Relaxed structures from a DFT study of interstitial Na at the C core of the basal 30° Shockley partial in SiC (P63mc)

They can include metastable forms and reference structures, such as a clean host or a free molecule. Learned potentials proposed many of the starting structures, and made any amorphous part.

The defect in the dipole's cell (C448NaSi448, charge +1), relaxed in r2SCAN:
897
Lattice="19.1785 -20.1684 -0.681 18.2296 20.1684 0.7312 0 0 12.3107" pbc="T T T"
Si 17.152 0.313 0.035
Si 20.821 -2.199 0.136
C 15.398 -0.329 0.091
C 17.268 -17.956 0.19
Si 20.829 -17.33 0.193
C 20.885 -15.441 0.247
C 20.897 -5.352 0.243
Si 19.107 -4.729 0.231
C 19.053 -2.833 0.162
C 24.432 -2.799 0.186
Si 15.496 -2.219 0.197
Si 26.209 -2.136 0.197
C 15.551 -15.433 0.285
Si 19.11 -14.807 0.259
C 19.14 -12.912 0.29
C 24.5 -12.924 0.313
Si 15.584 -12.288 0.325
Si 20.924 -12.288 0.291
C 15.592 -10.402 0.326
C 20.932 -10.397 0.302
Si 17.369 -9.772 0.302
Si 22.713 -9.761 0.323
C 17.362 -7.878 0.285
C 22.706 -7.86 0.317
Si 15.583 -7.261 0.3
Si 20.919 -7.243 0.284
C 15.562 -5.373 0.274
Si 13.783 -4.757 0.313
Si 24.474 -4.695 0.279
C 13.739 -2.858 0.28
Si 10.236 -2.372 0.274
C 13.805 -12.902 0.364
C 10.257 -10.389 0.427
C 26.287 -10.402 0.384
Si 12.036 -9.775 0.376
C 12.032 -7.89 0.357
Si 10.252 -7.288 0.416
Si 26.284 -7.21 0.392
C 10.247 -5.409 0.418
C 26.28 -5.299 0.359
Si 28.07 -9.766 0.45
C 28.066 -7.855 0.476
Si 8.47 -4.795 0.489
Si 29.894 -4.698 0.543
C 8.473 -2.909 0.517
Si 8.538 0.299 0.47
C 31.672 -5.35 0.595
C 29.939 -2.801 0.603
Si 4.99 -2.223 0.643
C 3.216 -2.845 0.661
Si 31.752 -2.191 0.689
C 5.07 -0.327 0.738
C 31.879 -0.296 0.835
Si 3.316 0.314 0.772
Si 35.417 0.322 0.835
Si 30.141 0.345 0.909
C 3.421 2.203 0.87
Si 7.032 2.803 0.934
C 8.834 2.121 0.972
C 30.202 2.243 1.025
Si 33.737 2.846 0.96
C 7.086 4.691 0.993
Si 5.296 5.344 0.962
Si 7.11 7.864 1.039
Si 28.48 2.972 1.142
Si 10.7 5.301 1.12
Si 32.016 5.375 1.069
C 10.69 7.212 1.123
C 28.49 4.828 1.163
Si 26.71 5.421 1.241
C 26.708 7.299 1.231
Si 12.473 7.857 1.206
Si 28.487 7.904 1.172
C 12.464 9.755 1.216
Si 24.925 10.398 1.226
C 24.927 12.281 1.221
Si 12.471 12.924 1.247
C 24.999 2.253 1.316
C 12.499 4.686 1.26
C 23.183 4.754 1.323
Si 16.081 5.353 1.329
Si 21.406 5.374 1.343
C 16.053 7.247 1.284
C 21.384 7.265 1.31
Si 17.829 7.878 1.305
Si 23.154 7.897 1.284
C 17.818 9.766 1.292
C 23.149 9.777 1.265
Si 14.248 10.392 1.261
Si 19.596 10.399 1.291
C 14.252 12.291 1.281
C 19.602 12.293 1.298
Si 17.826 12.916 1.307
Si 23.155 12.906 1.267
C 17.85 14.805 1.337
C 23.171 14.791 1.297
Si 16.078 15.439 1.337
Si 21.405 15.43 1.333
Si 25.075 0.353 1.437
C 14.346 2.192 1.426
C 19.708 2.216 1.43
Si 12.536 2.794 1.357
Si 17.923 2.839 1.429
Si 23.225 2.866 1.372
C 17.867 4.727 1.36
C 16.13 17.334 1.398
Si 17.918 17.964 1.414
C 23.344 -0.297 1.527
Si 19.811 0.321 1.537
C 17.999 19.86 1.492
C 18.062 -0.321 1.578
Si 14.467 0.304 1.605
C 19.928 -17.958 1.718
Si 18.163 -17.328 1.737
C 16.393 -2.845 1.736
C 21.731 -2.822 1.697
Si 18.154 -2.21 1.689
Si 23.503 -2.181 1.69
C 12.668 -0.335 1.72
C 18.214 -15.438 1.792
Si 16.444 -14.805 1.823
Si 21.788 -14.812 1.796
C 21.818 -12.915 1.827
Si 18.251 -12.289 1.834
Si 23.604 -12.29 1.85
C 18.26 -10.4 1.84
Si 20.038 -9.767 1.838
C 14.693 -7.878 1.848
C 20.03 -7.871 1.825
Si 18.249 -7.252 1.817
C 18.226 -5.363 1.782
C 23.582 -5.334 1.82
Si 16.443 -4.739 1.795
Si 21.783 -4.717 1.776
C 27.207 -2.721 1.816
Si 12.834 -2.233 1.814
C 16.47 -12.912 1.854
Si 12.923 -12.275 1.914
C 12.927 -10.396 1.906
C 23.609 -10.395 1.868
Si 14.702 -9.771 1.867
Si 25.393 -9.758 1.913
C 25.387 -7.847 1.92
Si 12.913 -7.267 1.884
Si 23.598 -7.229 1.861
C 12.891 -5.374 1.869
Si 11.111 -4.76 1.942
Si 27.191 -4.653 1.903
C 11.053 -2.815 1.943
Na 10.248 -0.409 1.941
Si 9.364 -9.775 1.974
C 9.361 -7.896 1.961
Si 7.587 -7.28 2.02
Si 28.965 -7.222 2.033
C 7.595 -5.4 2.042
C 28.975 -5.317 2.05
Si 5.833 -4.753 2.101
Si 7.656 -2.263 2.107
Si 29.051 -2.158 2.143
Si 32.579 -4.721 2.158
C 5.874 -2.855 2.157
C 32.63 -2.824 2.226
Si 2.342 -2.209 2.212
C 7.828 -0.355 2.167
Si 34.428 -2.2 2.264
C 2.417 -0.313 2.289
Si 0.662 0.32 2.313
Si 6.013 0.292 2.271
Si 27.636 0.551 2.348
C 34.519 -0.305 2.363
Si 32.76 0.33 2.401
C 6.122 2.177 2.441
Si 4.335 2.824 2.427
C 29.274 -0.293 2.454
C 32.844 2.22 2.495
C 4.392 4.715 2.485
Si 9.778 2.738 2.628
Si 31.091 2.862 2.566
C 9.792 4.645 2.623
C 31.124 4.751 2.614
Si 7.997 5.315 2.557
C 8.008 7.222 2.583
C 27.62 2.37 2.705
Si 29.37 5.419 2.694
C 29.376 7.297 2.703
Si 9.792 7.853 2.652
C 9.787 9.756 2.679
Si 11.569 10.395 2.745
Si 25.852 2.918 2.825
C 25.828 4.792 2.798
Si 13.4 5.336 2.801
Si 24.055 5.397 2.845
C 13.376 7.233 2.761
C 24.043 7.283 2.821
Si 15.156 7.869 2.811
Si 20.494 7.885 2.846
Si 25.818 7.903 2.777
C 15.144 9.76 2.806
C 20.485 9.771 2.829
C 25.815 9.779 2.758
Si 16.925 10.396 2.828
Si 22.261 10.402 2.808
C 11.569 12.301 2.771
C 16.931 12.292 2.841
C 22.266 12.291 2.809
Si 15.151 12.917 2.829
Si 20.493 12.914 2.837
C 11.621 2.144 2.912
C 22.358 2.231 2.931
C 15.193 4.716 2.87
C 20.528 4.737 2.894
Si 18.748 5.363 2.891
C 18.721 7.256 2.851
C 15.176 14.808 2.86
C 20.514 14.802 2.867
Si 18.745 15.436 2.885
C 18.792 17.33 2.942
C 26.055 -0.246 2.99
Si 22.449 0.336 3.047
C 17.041 2.207 2.979
Si 15.248 2.829 2.954
Si 20.58 2.849 2.954
C 15.409 -0.332 3.142
C 20.702 -0.311 3.095
Si 17.159 0.312 3.094
C 19.051 -2.833 3.242
Si 20.818 -2.198 3.215
C 17.268 -17.956 3.267
Si 20.831 -17.331 3.269
C 20.886 -15.441 3.325
Si 19.111 -14.808 3.336
C 15.563 -5.374 3.348
C 20.896 -5.353 3.322
Si 19.107 -4.729 3.31
C 13.741 -2.864 3.34
C 24.449 -2.786 3.262
Si 15.498 -2.222 3.264
Si 26.237 -2.117 3.281
C 15.552 -15.433 3.362
C 13.806 -12.902 3.441
C 19.14 -12.913 3.368
C 24.499 -12.922 3.39
Si 15.585 -12.288 3.4
Si 20.924 -12.288 3.368
C 15.592 -10.403 3.4
C 20.932 -10.397 3.38
Si 17.369 -9.772 3.379
Si 22.713 -9.762 3.401
C 12.033 -7.89 3.434
C 17.362 -7.878 3.361
C 22.705 -7.862 3.395
Si 15.584 -7.262 3.377
Si 20.919 -7.244 3.363
C 26.282 -5.299 3.434
Si 13.785 -4.761 3.387
Si 24.48 -4.689 3.356
Si 11.929 0.309 3.415
C 10.256 -10.388 3.505
C 26.288 -10.403 3.461
Si 12.036 -9.775 3.452
Si 28.07 -9.766 3.528
Si 10.252 -7.289 3.485
Si 26.285 -7.21 3.468
C 10.248 -5.41 3.493
C 28.067 -7.855 3.553
Si 8.47 -4.797 3.583
Si 29.892 -4.699 3.625
C 8.47 -2.915 3.646
C 31.671 -5.35 3.674
C 3.218 -2.844 3.733
C 29.935 -2.803 3.693
Si 10.233 -2.363 3.651
Si 4.994 -2.222 3.715
Si 31.746 -2.186 3.773
C 5.081 -0.326 3.786
Si 3.322 0.313 3.829
C 31.859 -0.293 3.931
Si 8.578 0.281 3.88
Si 35.419 0.322 3.913
C 3.425 2.203 3.945
Si 30.101 0.353 4.005
Si 7.026 2.811 4.021
Si 33.737 2.847 4.037
Si 5.295 5.347 4.041
C 8.81 2.146 4.091
C 30.204 2.241 4.109
C 7.08 4.698 4.073
Si 32.017 5.375 4.146
Si 7.109 7.863 4.117
C 10.24 -0.502 4.21
Si 28.474 2.928 4.229
C 28.486 4.804 4.245
Si 10.701 5.304 4.199
C 10.69 7.213 4.199
Si 28.487 7.906 4.25
C 12.507 4.699 4.335
Si 26.712 5.415 4.319
C 26.709 7.296 4.309
Si 12.474 7.857 4.284
C 12.464 9.755 4.293
C 23.149 9.777 4.342
Si 14.249 10.392 4.339
Si 24.925 10.399 4.303
C 24.928 12.282 4.298
Si 12.471 12.924 4.325
Si 23.156 12.907 4.343
C 24.999 2.262 4.39
Si 12.55 2.821 4.444
Si 23.226 2.867 4.447
C 17.866 4.726 4.438
C 23.182 4.755 4.399
Si 16.08 5.352 4.408
Si 21.406 5.374 4.42
C 16.052 7.247 4.362
C 21.384 7.266 4.387
Si 17.829 7.878 4.382
Si 23.154 7.897 4.361
C 17.817 9.766 4.37
Si 19.596 10.399 4.369
C 14.252 12.292 4.359
C 19.602 12.293 4.376
Si 17.826 12.916 4.384
C 17.851 14.805 4.415
C 23.172 14.793 4.37
Si 16.079 15.439 4.414
Si 21.406 15.431 4.409
Si 25.115 0.37 4.498
C 14.364 2.194 4.501
C 19.706 2.216 4.509
Si 17.921 2.838 4.508
C 16.13 17.334 4.475
Si 17.918 17.964 4.492
C 23.364 -0.288 4.588
Si 19.804 0.321 4.617
C 18 19.859 4.571
C 18.047 -0.319 4.66
Si 14.578 0.303 4.69
C 19.931 -17.96 4.795
Si 18.164 -17.329 4.815
C 16.386 -2.842 4.815
C 21.735 -2.819 4.771
Si 18.149 -2.209 4.768
Si 23.508 -2.173 4.763
C 12.896 -0.374 4.822
C 18.214 -15.439 4.87
Si 16.444 -14.805 4.901
Si 21.786 -14.809 4.874
C 16.47 -12.911 4.932
C 21.816 -12.913 4.905
Si 18.25 -12.289 4.912
Si 23.604 -12.291 4.928
C 18.259 -10.401 4.917
C 23.609 -10.395 4.947
Si 14.708 -9.779 4.945
Si 20.038 -9.767 4.916
C 14.707 -7.894 4.926
C 20.03 -7.871 4.903
Si 18.247 -7.253 4.895
Si 23.598 -7.229 4.937
C 12.932 -5.421 4.948
C 18.223 -5.363 4.86
C 23.583 -5.334 4.894
Si 16.44 -4.739 4.874
Si 21.786 -4.716 4.853
C 27.197 -2.731 4.897
Si 12.892 -2.274 4.901
Si 12.924 -12.275 4.99
C 12.928 -10.396 4.984
Si 25.393 -9.758 4.991
C 9.364 -7.89 5.039
C 25.388 -7.847 4.997
Si 12.933 -7.291 4.963
Si 11.159 -4.853 5.027
Si 27.188 -4.657 4.982
C 11.184 -3.02 5.047
Si 9.365 -9.773 5.052
Si 7.586 -7.282 5.1
Si 28.964 -7.224 5.111
C 7.587 -5.406 5.123
C 28.972 -5.321 5.129
Si 5.823 -4.759 5.181
Si 32.581 -4.722 5.235
C 5.839 -2.87 5.239
Si 7.593 -2.257 5.2
Si 29.022 -2.147 5.222
C 32.635 -2.827 5.302
Si 2.349 -2.209 5.289
Si 34.43 -2.2 5.34
C 7.608 -0.362 5.301
C 2.434 -0.313 5.364
C 34.525 -0.306 5.438
Si 0.669 0.318 5.389
Si 5.918 0.306 5.365
C 29.161 -0.262 5.515
Si 32.771 0.332 5.469
C 6.098 2.189 5.522
Si 4.327 2.834 5.507
C 32.847 2.222 5.572
Si 31.095 2.864 5.64
C 4.386 4.721 5.564
Si 8.001 5.315 5.636
Si 9.803 2.749 5.694
C 9.798 4.655 5.703
C 31.126 4.753 5.691
C 8.008 7.223 5.662
Si 9.792 7.853 5.73
C 27.591 2.373 5.778
Si 29.371 5.421 5.763
C 13.375 7.233 5.841
C 29.377 7.298 5.777
C 9.787 9.756 5.756
C 25.816 9.78 5.835
Si 11.569 10.395 5.823
C 11.569 12.301 5.849
C 10.252 -0.518 5.909
Si 25.838 2.929 5.9
C 25.822 4.799 5.877
Si 13.399 5.336 5.886
Si 24.052 5.401 5.923
C 18.722 7.256 5.928
C 24.042 7.285 5.898
Si 15.156 7.869 5.89
Si 20.495 7.885 5.924
Si 25.818 7.904 5.853
C 15.144 9.76 5.884
C 20.486 9.771 5.906
Si 16.925 10.396 5.906
Si 22.261 10.402 5.886
C 16.931 12.292 5.918
C 22.267 12.292 5.886
Si 15.152 12.916 5.907
Si 20.493 12.915 5.914
C 15.177 14.807 5.938
C 20.516 14.803 5.944
C 25.948 -0.284 6.047
C 11.641 2.154 5.962
C 22.362 2.231 6.008
Si 15.245 2.829 6.038
Si 20.582 2.848 6.031
C 15.192 4.716 5.951
C 20.53 4.737 5.971
Si 18.749 5.363 5.969
Si 18.746 15.437 5.963
C 18.795 17.332 6.02
Si 22.461 0.336 6.115
Si 27.59 0.555 6.142
C 17.041 2.207 6.061
C 20.711 -0.31 6.168
Si 11.877 0.267 6.241
Si 17.165 0.313 6.197
C 17.267 -17.956 6.345
Si 20.829 -17.331 6.348
C 19.055 -2.833 6.317
C 24.432 -2.799 6.341
Si 20.822 -2.199 6.291
C 15.419 -0.331 6.261
C 15.551 -15.433 6.44
C 20.885 -15.441 6.403
Si 19.11 -14.808 6.414
C 19.14 -12.912 6.445
Si 20.924 -12.288 6.446
C 17.363 -7.879 6.441
Si 20.919 -7.244 6.44
C 15.566 -5.377 6.43
C 20.898 -5.353 6.399
Si 19.108 -4.729 6.386
Si 24.474 -4.695 6.434
C 13.755 -2.868 6.443
Si 15.506 -2.221 6.358
Si 26.209 -2.136 6.352
C 13.805 -12.903 6.519
C 24.501 -12.926 6.468
Si 15.584 -12.288 6.48
C 15.593 -10.403 6.481
C 20.932 -10.397 6.458
C 26.287 -10.403 6.539
Si 12.037 -9.777 6.531
Si 17.37 -9.773 6.458
Si 22.713 -9.761 6.478
C 12.033 -7.894 6.512
C 22.706 -7.86 6.473
Si 15.585 -7.264 6.456
Si 26.284 -7.21 6.547
C 26.28 -5.299 6.514
Si 13.789 -4.763 6.473
Si 10.25 -2.323 6.507
C 10.257 -10.391 6.582
Si 28.07 -9.766 6.606
C 28.066 -7.855 6.632
Si 10.252 -7.293 6.573
C 10.248 -5.419 6.578
Si 8.477 -4.792 6.649
Si 29.894 -4.698 6.698
C 8.487 -2.91 6.687
Si 8.665 0.25 6.749
C 31.672 -5.35 6.751
C 3.215 -2.845 6.817
C 29.939 -2.801 6.758
Si 4.989 -2.223 6.8
Si 31.752 -2.191 6.844
C 5.065 -0.328 6.896
Si 3.315 0.313 6.927
C 31.879 -0.296 6.99
Si 35.416 0.322 6.99
C 3.421 2.203 7.025
Si 30.141 0.345 7.065
C 8.847 2.114 7.144
Si 7.046 2.791 7.091
Si 33.737 2.846 7.115
C 7.089 4.685 7.149
Si 5.3 5.341 7.118
C 30.202 2.243 7.18
Si 32.016 5.375 7.224
Si 7.11 7.863 7.195
Si 28.48 2.972 7.297
C 28.49 4.828 7.318
Si 10.7 5.303 7.279
C 10.691 7.214 7.279
Si 28.487 7.903 7.327
C 12.5 4.687 7.416
Si 26.71 5.42 7.396
C 16.053 7.248 7.44
C 26.708 7.298 7.387
Si 12.473 7.858 7.362
Si 23.154 7.896 7.439
C 12.464 9.756 7.371
C 17.818 9.766 7.447
C 23.149 9.777 7.42
Si 14.249 10.392 7.417
Si 19.596 10.399 7.447
Si 24.925 10.397 7.382
C 14.252 12.292 7.436
C 24.927 12.28 7.376
Si 12.471 12.925 7.403
Si 23.155 12.906 7.423
C 24.999 2.253 7.471
Si 12.532 2.793 7.515
Si 23.225 2.866 7.528
C 17.868 4.728 7.516
C 23.183 4.754 7.478
Si 16.082 5.354 7.486
Si 21.406 5.374 7.499
C 21.384 7.265 7.465
Si 17.83 7.878 7.46
C 19.602 12.293 7.453
Si 17.825 12.916 7.462
C 17.85 14.805 7.492
C 23.17 14.791 7.452
Si 16.078 15.439 7.492
Si 21.405 15.43 7.489
Si 25.075 0.353 7.593
C 14.345 2.19 7.582
C 19.71 2.217 7.585
Si 17.924 2.84 7.586
C 16.129 17.334 7.553
Si 17.917 17.964 7.569
C 17.997 19.86 7.646
C 18.07 -0.321 7.738
C 23.344 -0.297 7.683
Si 19.816 0.322 7.695
Si 18.159 -2.21 7.846
Si 23.503 -2.181 7.846
Si 14.467 0.3 7.765
C 19.927 -17.958 7.872
Si 18.162 -17.327 7.892
C 18.213 -15.438 7.947
C 18.228 -5.365 7.938
Si 21.784 -4.717 7.932
C 16.402 -2.848 7.894
C 21.731 -2.822 7.852
C 12.673 -0.355 7.865
Si 16.444 -14.805 7.978
Si 21.789 -14.813 7.951
C 16.47 -12.912 8.01
C 21.818 -12.915 7.983
Si 18.251 -12.289 7.989
Si 23.604 -12.291 8.005
C 18.26 -10.401 7.995
C 23.609 -10.395 8.023
Si 14.703 -9.773 8.022
Si 20.039 -9.767 7.993
C 14.695 -7.881 8.003
C 20.031 -7.871 7.98
Si 12.915 -7.272 8.04
Si 18.25 -7.254 7.973
Si 23.598 -7.229 8.016
C 12.896 -5.382 8.025
C 23.582 -5.334 7.975
Si 16.447 -4.742 7.951
C 27.206 -2.72 7.971
Si 12.837 -2.24 7.969
Si 12.923 -12.276 8.069
C 12.928 -10.398 8.062
Si 9.363 -9.779 8.129
Si 25.393 -9.758 8.068
C 9.36 -7.902 8.116
C 25.388 -7.847 8.075
Si 11.116 -4.768 8.098
Si 27.191 -4.653 8.059
C 11.073 -2.838 8.105
Si 7.586 -7.281 8.175
Si 28.965 -7.222 8.189
C 7.594 -5.403 8.196
C 28.975 -5.317 8.206
Si 5.833 -4.754 8.256
Si 32.579 -4.721 8.314
C 5.87 -2.857 8.312
Si 7.656 -2.264 8.263
Si 29.051 -2.158 8.299
C 7.817 -0.371 8.332
C 32.63 -2.824 8.382
Si 2.338 -2.209 8.365
Si 34.428 -2.2 8.42
C 2.409 -0.314 8.44
Si 6.011 0.288 8.422
C 34.519 -0.305 8.518
Si 0.657 0.32 8.466
Si 27.636 0.551 8.503
C 29.274 -0.293 8.609
Si 32.76 0.33 8.556
C 6.121 2.174 8.595
C 32.844 2.22 8.65
Si 4.337 2.822 8.581
C 4.392 4.714 8.64
Si 31.091 2.862 8.721
Si 7.999 5.313 8.713
C 8.008 7.223 8.739
Si 9.782 2.733 8.773
C 9.792 4.647 8.78
C 31.124 4.751 8.769
Si 29.37 5.418 8.849
Si 9.792 7.854 8.807
C 9.787 9.756 8.834
C 27.62 2.37 8.86
C 13.376 7.233 8.916
C 29.376 7.296 8.858
Si 25.817 7.902 8.932
C 25.814 9.777 8.913
Si 11.569 10.395 8.901
C 11.569 12.301 8.927
Si 25.852 2.918 8.98
C 15.193 4.715 9.025
C 25.827 4.792 8.953
Si 13.4 5.335 8.956
Si 18.749 5.363 9.047
Si 24.055 5.397 9
C 18.721 7.256 9.006
C 24.043 7.282 8.976
Si 15.156 7.87 8.967
Si 20.494 7.885 9.001
C 15.144 9.761 8.962
C 20.485 9.771 8.984
Si 16.925 10.396 8.984
Si 22.261 10.401 8.963
C 16.931 12.292 8.996
C 22.265 12.29 8.964
Si 15.151 12.917 8.985
Si 20.492 12.914 8.992
C 15.176 14.808 9.016
C 20.513 14.801 9.022
Si 18.744 15.436 9.04
C 26.055 -0.246 9.146
C 11.609 2.137 9.053
C 17.041 2.207 9.134
C 22.358 2.231 9.087
Si 15.246 2.828 9.109
Si 20.581 2.849 9.11
C 20.529 4.737 9.05
C 18.789 17.33 9.097
Si 17.16 0.312 9.249
Si 22.45 0.336 9.204
C 15.412 -0.335 9.293
C 20.704 -0.311 9.252
C 17.267 -17.956 9.422
Si 20.829 -17.33 9.423
C 19.054 -2.834 9.399
C 24.449 -2.786 9.418
Si 15.501 -2.224 9.418
Si 20.819 -2.198 9.372
Si 26.237 -2.117 9.436
Si 11.797 0.258 9.445
C 15.552 -15.433 9.517
C 20.885 -15.441 9.48
Si 19.11 -14.807 9.491
C 19.14 -12.912 9.523
C 24.499 -12.922 9.546
Si 20.924 -12.288 9.523
C 20.932 -10.397 9.535
Si 17.37 -9.772 9.535
C 17.363 -7.879 9.517
Si 15.585 -7.264 9.532
Si 20.919 -7.244 9.518
C 15.566 -5.377 9.504
C 20.897 -5.353 9.478
Si 13.789 -4.763 9.541
Si 19.108 -4.729 9.466
Si 24.48 -4.689 9.511
C 13.75 -2.87 9.491
C 13.806 -12.903 9.597
Si 15.585 -12.288 9.556
C 15.593 -10.403 9.555
C 26.287 -10.402 9.616
Si 12.037 -9.777 9.607
Si 22.713 -9.762 9.556
C 12.033 -7.894 9.59
C 22.706 -7.862 9.551
Si 10.251 -7.295 9.639
Si 26.285 -7.21 9.624
C 10.246 -5.422 9.643
C 26.282 -5.299 9.59
C 10.256 -10.389 9.66
Si 28.07 -9.766 9.683
C 28.067 -7.855 9.709
Si 8.473 -4.799 9.734
Si 10.228 -2.322 9.732
C 31.671 -5.35 9.829
Si 29.892 -4.699 9.781
C 8.473 -2.921 9.79
C 29.935 -2.803 9.848
C 3.212 -2.845 9.887
Si 4.985 -2.224 9.865
Si 31.746 -2.186 9.929
C 5.059 -0.328 9.928
Si 3.309 0.314 9.979
Si 8.589 0.263 9.954
C 31.859 -0.293 10.087
Si 35.418 0.322 10.068
C 3.421 2.203 10.099
Si 30.101 0.353 10.16
C 8.809 2.135 10.234
Si 7.029 2.806 10.171
Si 33.737 2.847 10.193
C 7.081 4.695 10.228
Si 5.296 5.346 10.195
C 10.214 -0.51 10.298
C 30.204 2.241 10.264
Si 10.701 5.304 10.35
Si 32.017 5.375 10.302
Si 7.109 7.864 10.272
Si 28.474 2.928 10.384
C 28.486 4.804 10.4
C 10.691 7.214 10.355
Si 12.474 7.856 10.439
Si 28.487 7.905 10.405
C 12.465 9.755 10.449
C 24.999 2.262 10.545
C 12.505 4.692 10.485
Si 26.712 5.415 10.474
C 16.052 7.247 10.518
C 21.384 7.266 10.542
C 26.709 7.295 10.464
Si 17.829 7.878 10.538
Si 23.154 7.896 10.516
C 17.817 9.766 10.525
C 23.149 9.777 10.497
Si 14.249 10.392 10.494
Si 19.596 10.399 10.525
Si 24.925 10.398 10.458
C 14.252 12.292 10.514
C 19.602 12.293 10.531
C 24.927 12.281 10.452
Si 12.471 12.925 10.48
Si 17.826 12.915 10.54
Si 23.155 12.906 10.498
C 23.169 14.791 10.524
Si 12.544 2.806 10.578
Si 23.226 2.867 10.603
C 17.866 4.726 10.594
C 23.182 4.755 10.555
Si 16.08 5.352 10.563
Si 21.406 5.374 10.576
C 17.85 14.805 10.57
Si 16.078 15.439 10.57
Si 21.403 15.429 10.563
C 16.13 17.334 10.631
Si 17.917 17.964 10.647
C 23.365 -0.288 10.744
Si 25.115 0.37 10.654
C 14.359 2.192 10.653
C 19.706 2.216 10.664
Si 17.92 2.837 10.663
C 17.999 19.859 10.726
C 18.045 -0.32 10.815
Si 14.549 0.301 10.819
Si 19.803 0.321 10.773
C 21.736 -2.819 10.928
Si 18.148 -2.209 10.924
Si 23.508 -2.173 10.918
C 12.856 -0.371 10.897
C 19.93 -17.959 10.95
Si 18.163 -17.328 10.97
C 18.214 -15.439 11.025
Si 21.785 -14.808 11.029
C 18.223 -5.363 11.016
C 23.583 -5.334 11.05
Si 16.44 -4.739 11.029
Si 21.786 -4.716 11.008
C 16.385 -2.842 10.971
Si 12.883 -2.267 11.033
Si 16.444 -14.805 11.057
C 16.47 -12.911 11.088
C 21.816 -12.912 11.061
Si 12.924 -12.275 11.146
Si 18.25 -12.289 11.067
Si 23.604 -12.291 11.083
C 12.928 -10.395 11.14
C 18.259 -10.401 11.073
C 23.609 -10.395 11.102
Si 14.708 -9.778 11.1
Si 20.038 -9.767 11.071
Si 25.393 -9.758 11.146
C 14.706 -7.894 11.081
C 20.03 -7.871 11.058
Si 12.932 -7.291 11.117
Si 18.247 -7.253 11.051
Si 23.598 -7.229 11.092
C 12.93 -5.421 11.101
Si 27.188 -4.657 11.137
C 11.176 -3.02 11.147
C 27.197 -2.731 11.052
Si 9.365 -9.773 11.208
C 9.363 -7.89 11.195
C 25.388 -7.847 11.152
Si 11.157 -4.853 11.163
Si 7.585 -7.283 11.253
Si 28.964 -7.224 11.266
C 7.585 -5.407 11.274
C 28.973 -5.321 11.284
Si 5.82 -4.761 11.333
Si 7.584 -2.266 11.331
Si 32.581 -4.722 11.391
C 5.832 -2.873 11.388
Si 2.347 -2.209 11.444
Si 29.022 -2.147 11.378
C 7.568 -0.367 11.377
C 32.635 -2.827 11.457
Si 34.431 -2.2 11.496
C 2.432 -0.313 11.52
Si 0.668 0.319 11.545
Si 5.889 0.307 11.496
C 34.525 -0.306 11.594
Si 32.772 0.332 11.625
C 29.161 -0.262 11.67
C 6.093 2.188 11.673
C 32.847 2.222 11.727
Si 4.322 2.836 11.66
C 4.385 4.723 11.718
Si 9.798 2.753 11.831
Si 31.095 2.864 11.795
C 31.126 4.753 11.846
Si 8 5.316 11.788
C 8.007 7.224 11.816
C 27.591 2.373 11.934
C 9.797 4.657 11.854
Si 29.371 5.421 11.919
C 29.377 7.298 11.933
Si 9.792 7.853 11.885
C 9.787 9.756 11.912
C 10.225 -0.512 11.995
C 25.822 4.799 12.033
Si 13.397 5.331 12.036
C 13.374 7.23 11.995
Si 15.155 7.868 12.044
Si 25.817 7.904 12.009
C 15.143 9.76 12.039
C 25.815 9.78 11.99
Si 11.569 10.395 11.978
Si 22.261 10.402 12.041
C 11.569 12.301 12.004
C 22.267 12.292 12.042
C 11.638 2.163 12.11
Si 25.838 2.929 12.055
C 15.191 4.715 12.105
C 20.529 4.737 12.127
Si 18.749 5.363 12.124
Si 24.052 5.401 12.078
C 18.722 7.256 12.083
C 24.042 7.285 12.053
Si 20.495 7.885 12.079
C 20.486 9.771 12.062
Si 16.925 10.395 12.061
C 16.931 12.291 12.074
Si 15.152 12.916 12.062
Si 20.493 12.915 12.07
C 15.177 14.807 12.093
C 20.515 14.802 12.1
Si 18.746 15.436 12.118
C 25.948 -0.284 12.202
C 17.038 2.207 12.215
C 22.361 2.231 12.163
Si 15.242 2.828 12.188
Si 20.582 2.848 12.186
C 18.794 17.331 12.176
C 20.71 -0.311 12.324
Si 11.887 0.287 12.312
Si 22.461 0.336 12.271
Si 27.59 0.555 12.297
